Relaxed structures from a DFT study of these cases:
- bis(ethylbenzene)molybdenum adsorbed on a full inhibitor layer of butylphosphonic acid (bound by BuPO3H2 → PC4H10O3* + ½ H2; 5.6 per nm²) on bare TiN(100)
- the reaction Mo(PhEt)2 → C16H19Mo* + H* (by C-H scission, on the surface's metal atoms; Mo(PhEt)2 = bis(ethylbenzene)molybdenum) at a full inhibitor layer of butylphosphonic acid (bound by BuPO3H2 → PC4H10O3* + ½ H2; 5.6 per nm²) on bare TiN(100)
- the reaction [C4H10O3P]* + Mo(PhEt)2 → [C4H10O3P]Mo(PhEt)* + PhEt (Mo(PhEt)2 = bis(ethylbenzene)molybdenum) at a full inhibitor layer of butylphosphonic acid (bound by BuPO3H2 → PC4H10O3* + ½ H2; 5.6 per nm²) on bare TiN(100)
- the reaction Mo(PhEt)2 → Mo(PhEt)* + PhEt* (Mo(PhEt)2 = bis(ethylbenzene)molybdenum) at a full inhibitor layer of butylphosphonic acid (bound by BuPO3H2 → PC4H10O3* + ½ H2; 5.6 per nm²) on bare TiN(100)
- bis(ethylbenzene)molybdenum adsorbed on a full inhibitor layer of butylphosphonic acid (bound by BuPO3H2 → PC4H10O3* + ½ H2; 5.6 per nm²), less one molecule per cell, on bare TiN(100)
- the reaction Mo(PhEt)2 → C16H19Mo* + H* (by C-H scission, on the surface's metal atoms; Mo(PhEt)2 = bis(ethylbenzene)molybdenum) at a full inhibitor layer of butylphosphonic acid (bound by BuPO3H2 → PC4H10O3* + ½ H2; 5.6 per nm²), less one molecule per cell, on bare TiN(100)
- the reaction [C4H10O3P]* + Mo(PhEt)2 → [C4H10O3P]Mo(PhEt)* + PhEt (Mo(PhEt)2 = bis(ethylbenzene)molybdenum) at a full inhibitor layer of butylphosphonic acid (bound by BuPO3H2 → PC4H10O3* + ½ H2; 5.6 per nm²), less one molecule per cell, on bare TiN(100)
- the reaction Mo(PhEt)2 → Mo(PhEt)* + PhEt* (Mo(PhEt)2 = bis(ethylbenzene)molybdenum) at a full inhibitor layer of butylphosphonic acid (bound by BuPO3H2 → PC4H10O3* + ½ H2; 5.6 per nm²), less one molecule per cell, on bare TiN(100)

They can include metastable forms and reference structures, such as a clean host or a free molecule. Learned potentials proposed many of the starting structures, and made any amorphous part.

A slab (C52H110MoN80O27P9Ti80), relaxed in r2SCAN+rVV10 with the first 80 atoms held:
359
Lattice="13.3585 0 0 0 13.3585 0 0 0 32.5" pbc="T T F"
N 0 0 6
N 6.679 0 6
Ti 4.676 0.668 6
Ti 11.355 0.668 6
N 2.672 1.336 6
N 9.351 1.336 6
Ti 0.668 2.004 6
Ti 7.347 2.004 6
N 5.343 2.672 6
N 12.023 2.672 6
Ti 3.34 3.34 6
Ti 10.019 3.34 6
N 1.336 4.008 6
N 8.015 4.008 6
Ti 6.011 4.676 6
Ti 12.691 4.676 6
N 4.008 5.343 6
N 10.687 5.343 6
Ti 2.004 6.011 6
Ti 8.683 6.011 6
N 0 6.679 6
N 6.679 6.679 6
Ti 4.676 7.347 6
Ti 11.355 7.347 6
N 2.672 8.015 6
N 9.351 8.015 6
Ti 0.668 8.683 6
Ti 7.347 8.683 6
N 5.343 9.351 6
N 12.023 9.351 6
Ti 3.34 10.019 6
Ti 10.019 10.019 6
N 1.336 10.687 6
N 8.015 10.687 6
Ti 6.011 11.355 6
Ti 12.691 11.355 6
N 4.008 12.023 6
N 10.687 12.023 6
Ti 2.004 12.691 6
Ti 8.683 12.691 6
Ti 0 0 8.112
Ti 6.679 0 8.112
N 4.676 0.668 8.112
N 11.355 0.668 8.112
Ti 2.672 1.336 8.112
Ti 9.351 1.336 8.112
N 0.668 2.004 8.112
N 7.347 2.004 8.112
Ti 5.343 2.672 8.112
Ti 12.023 2.672 8.112
N 3.34 3.34 8.112
N 10.019 3.34 8.112
Ti 1.336 4.008 8.112
Ti 8.015 4.008 8.112
N 6.011 4.676 8.112
N 12.691 4.676 8.112
Ti 4.008 5.343 8.112
Ti 10.687 5.343 8.112
N 2.004 6.011 8.112
N 8.683 6.011 8.112
Ti 0 6.679 8.112
Ti 6.679 6.679 8.112
N 4.676 7.347 8.112
N 11.355 7.347 8.112
Ti 2.672 8.015 8.112
Ti 9.351 8.015 8.112
N 0.668 8.683 8.112
N 7.347 8.683 8.112
Ti 5.343 9.351 8.112
Ti 12.023 9.351 8.112
N 3.34 10.019 8.112
N 10.019 10.019 8.112
Ti 1.336 10.687 8.112
Ti 8.015 10.687 8.112
N 6.011 11.355 8.112
N 12.691 11.355 8.112
Ti 4.008 12.023 8.112
Ti 10.687 12.023 8.112
N 2.004 12.691 8.112
N 8.683 12.691 8.112
Ti 4.676 0.674 10.236
Ti 11.354 0.662 10.226
Ti 0.667 2.007 10.232
Ti 7.352 2.006 10.226
Ti 3.338 3.335 10.226
Ti 10.019 3.34 10.224
Ti 6 4.658 10.224
Ti 12.685 4.671 10.225
N 4.002 5.342 10.249
N 10.689 5.344 10.246
Ti 1.996 6.015 10.237
Ti 8.693 5.985 10.212
N 6.679 6.679 10.232
Ti 11.376 7.346 10.221
Ti 4.657 7.35 10.217
N 9.351 8.015 10.233
Ti 0.679 8.684 10.226
Ti 7.333 8.711 10.216
N 12.027 9.353 10.25
Ti 3.349 10.022 10.24
Ti 10.026 10.038 10.214
Ti 6.013 11.351 10.224
Ti 12.694 11.359 10.229
Ti 2.007 12.688 10.227
Ti 8.678 12.688 10.229
N 0.003 0.002 10.259
N 6.679 0.001 10.259
N 2.671 1.335 10.26
N 9.351 1.334 10.261
N 5.343 2.668 10.259
N 12.021 2.669 10.259
N 1.334 4.009 10.258
N 8.013 4.004 10.25
N 0.003 6.679 10.258
N 2.671 8.018 10.261
N 5.34 9.351 10.256
N 1.34 10.687 10.26
N 8.017 10.69 10.259
N 4.012 12.025 10.263
N 10.688 12.027 10.256
Ti 6.683 6.679 12.21
Ti 9.345 8.013 12.209
N 4.67 0.687 12.313
N 11.359 0.651 12.288
N 0.657 2.022 12.309
N 7.353 1.992 12.295
N 3.343 3.328 12.296
N 10.007 3.354 12.296
N 6.003 4.7 12.307
N 12.691 4.661 12.287
Ti 3.998 5.342 12.338
Ti 10.668 5.347 12.347
N 1.995 6.029 12.324
N 8.675 6.027 12.332
N 4.689 7.325 12.286
N 11.333 7.367 12.3
N 0.676 8.668 12.29
N 7.36 8.667 12.342
Ti 12.026 9.357 12.341
N 3.344 10.032 12.331
N 10.026 9.993 12.281
N 6.022 11.333 12.287
N 12.685 11.371 12.305
N 2.013 12.675 12.291
N 8.676 12.705 12.3
Ti 6.69 0.002 12.377
Ti 13.357 0.002 12.363
Ti 2.679 1.341 12.382
Ti 9.346 1.342 12.371
Ti 5.351 2.682 12.365
Ti 12.023 2.672 12.384
Ti 1.328 4.015 12.357
Ti 8.02 4.022 12.372
Ti 13.355 6.683 12.38
Ti 2.683 8.019 12.368
Ti 5.366 9.338 12.384
Ti 1.346 10.686 12.38
Ti 8.009 10.669 12.397
Ti 4.012 12.023 12.368
Ti 10.688 12.02 12.383
O 2.486 1.22 14.365
O 11.827 2.539 14.362
O 7.869 3.941 14.358
O 3.815 5.216 14.41
O 10.813 5.398 14.403
O 13.09 6.588 14.363
O 5.261 9.142 14.39
O 12.232 9.457 14.426
O 1.16 10.57 14.37
O 8.22 10.736 14.393
O 10.503 11.887 14.357
O 6.524 13.24 14.356
O 0.195 0.098 14.452
O 9.535 1.423 14.451
O 5.567 2.825 14.469
O 1.505 4.128 14.457
O 2.931 8.092 14.477
O 4.228 12.135 14.459
H 11.545 8.34 15.147
P 1.302 0.826 15.232
P 10.644 2.146 15.234
P 6.647 3.644 15.203
H 5.158 5.17 15.164
P 11.851 6.23 15.165
P 4.046 8.826 15.246
P 13.327 10.187 15.227
P 9.302 11.453 15.191
P 5.343 12.863 15.233
H 8.871 0.181 15.323
H 4.97 1.615 15.311
H 0.848 2.914 15.311
H 10.152 4.223 15.312
P 2.581 4.863 15.255
H 2.261 6.98 15.295
H 3.634 10.938 15.273
H 12.89 12.271 15.308
O 11.138 7.548 15.639
O 6.013 5.007 15.675
O 4.802 0.819 15.901
O 0.741 2.126 15.915
O 10.094 3.44 15.929
O 2.039 6.186 15.885
O 3.48 10.143 15.873
O 12.744 11.476 15.901
O 8.756 12.742 15.912
H 10.415 9.631 16.1
H 11.296 0.141 16.298
H 7.447 1.789 16.346
H 0.606 8.173 16.28
H 6.042 10.871 16.276
H 1.977 12.189 16.296
H 3.234 2.881 16.364
H 12.544 4.335 16.355
H 4.76 6.871 16.403
C 9.783 10.396 16.543
C 11.171 1.171 16.64
C 12.369 5.376 16.647
C 0.47 9.199 16.632
H 7.988 9.213 16.565
C 5.874 11.89 16.638
C 1.842 13.218 16.64
C 7.18 2.796 16.688
C 3.097 3.917 16.685
C 4.583 7.907 16.695
H 2.837 0.252 16.866
H 12.164 1.555 16.882
H 4.087 4.306 16.94
H 13.347 5.802 16.887
H 5.568 8.326 16.93
H 1.462 9.58 16.89
H 6.858 12.299 16.877
H 8.119 3.273 16.974
H 10.418 10.981 17.213
C 8.635 9.721 17.289
H 9.27 0.873 17.635
H 5.246 2.362 17.573
H 10.443 5.113 17.618
H 11.93 8.837 17.607
H 1.19 3.649 17.682
H 2.678 7.608 17.667
H 3.996 11.523 17.655
H 13.321 12.901 17.67
H 9.821 8.016 17.782
H 8.019 10.469 17.794
C 10.273 1.227 17.877
C 6.229 2.717 17.881
C 2.195 4.001 17.918
C 11.452 5.453 17.864
C 3.672 7.983 17.919
C 12.909 9.249 17.854
C 4.986 11.921 17.881
C 0.964 13.269 17.892
H 12.748 10.292 18.149
H 0.857 0.949 18.223
H 10.172 2.265 18.213
H 2.105 5.047 18.233
H 11.366 6.494 18.19
H 3.549 9.031 18.215
H 4.848 12.959 18.201
H 6.089 3.719 18.306
H 7.44 7.39 18.267
C 9.157 8.71 18.304
H 6.989 0.801 18.443
H 12.153 3.58 18.647
H 11.043 12.726 18.628
H 2.893 2.135 18.716
H 0.345 7.445 18.709
H 5.783 10.091 18.67
H 1.718 11.409 18.653
H 4.378 6.144 18.792
C 6.779 1.759 18.935
C 10.842 0.377 19.007
C 12.014 4.61 19.001
C 8.055 7.925 18.997
C 0.143 8.476 19.025
H 9.771 9.233 19.048
C 5.595 11.112 19.022
C 1.566 12.434 19.016
C 2.764 3.169 19.061
C 4.212 7.185 19.102
H 11.814 0.782 19.31
H 7.748 2.126 19.295
H 3.771 3.531 19.301
H 13.014 4.977 19.258
H 1.116 8.906 19.284
H 6.579 11.528 19.278
H 2.564 12.818 19.255
H 5.194 7.571 19.393
H 7.396 8.579 19.576
H 8.464 7.183 19.685
H 4.861 1.197 19.779
H 8.963 13.19 19.944
H 10.148 4.192 20.022
H 2.301 6.776 20.047
H 11.635 8.007 20.028
H 3.742 10.632 20.04
C 5.848 1.522 20.116
H 0.9 2.793 20.106
H 13.08 11.993 20.07
C 9.917 0.294 20.213
C 11.135 4.614 20.239
C 1.898 3.189 20.312
C 3.267 7.225 20.295
C 12.599 8.471 20.251
C 4.719 11.066 20.266
C 0.711 12.41 20.274
H 7.007 4.359 20.375
H 9.699 1.291 20.605
H 10.989 5.633 20.608
H 3.078 8.256 20.608
H 12.4 9.489 20.596
H 0.567 0.06 20.671
H 5.718 2.421 20.721
H 1.777 4.208 20.69
H 4.547 12.068 20.667
H 6.245 0.743 20.773
H 11.578 4.029 21.049
H 10.361 13.066 21.02
H 2.339 2.586 21.11
H 3.681 6.692 21.15
H 13.053 7.92 21.079
H 5.177 10.463 21.053
H 1.174 11.806 21.058
C 6.837 4.936 21.277
H 4.726 4.438 21.413
H 8.906 5.56 21.457
C 5.551 4.981 21.863
C 7.915 5.621 21.889
H 9.204 8.386 21.869
H 7.919 1.53 22.344
H 10.102 2.725 22.292
C 9.015 8.528 22.935
H 8.105 9.124 23.033
C 5.345 5.722 23.055
C 7.721 6.385 23.069
H 5.588 1.536 23.25
C 7.693 2.076 23.254
C 10.134 2.74 23.384
Mo 7.009 4.236 23.445
H 9.845 9.1 23.354
H 11.898 1.471 23.479
H 4.365 5.746 23.517
H 9.786 6.602 23.537
H 10.368 0.595 23.605
C 6.425 6.432 23.641
C 8.861 7.178 23.642
H 10.664 3.652 23.671
C 6.37 2.079 23.767
C 10.888 1.511 23.892
C 8.728 2.794 23.908
H 6.267 6.995 24.555
H 8.698 7.33 24.712
C 6.073 2.799 24.949
H 10.964 1.522 24.982
C 8.413 3.519 25.087
H 5.061 2.816 25.335
C 7.094 3.525 25.606
H 9.192 4.085 25.585
H 6.867 4.092 26.501
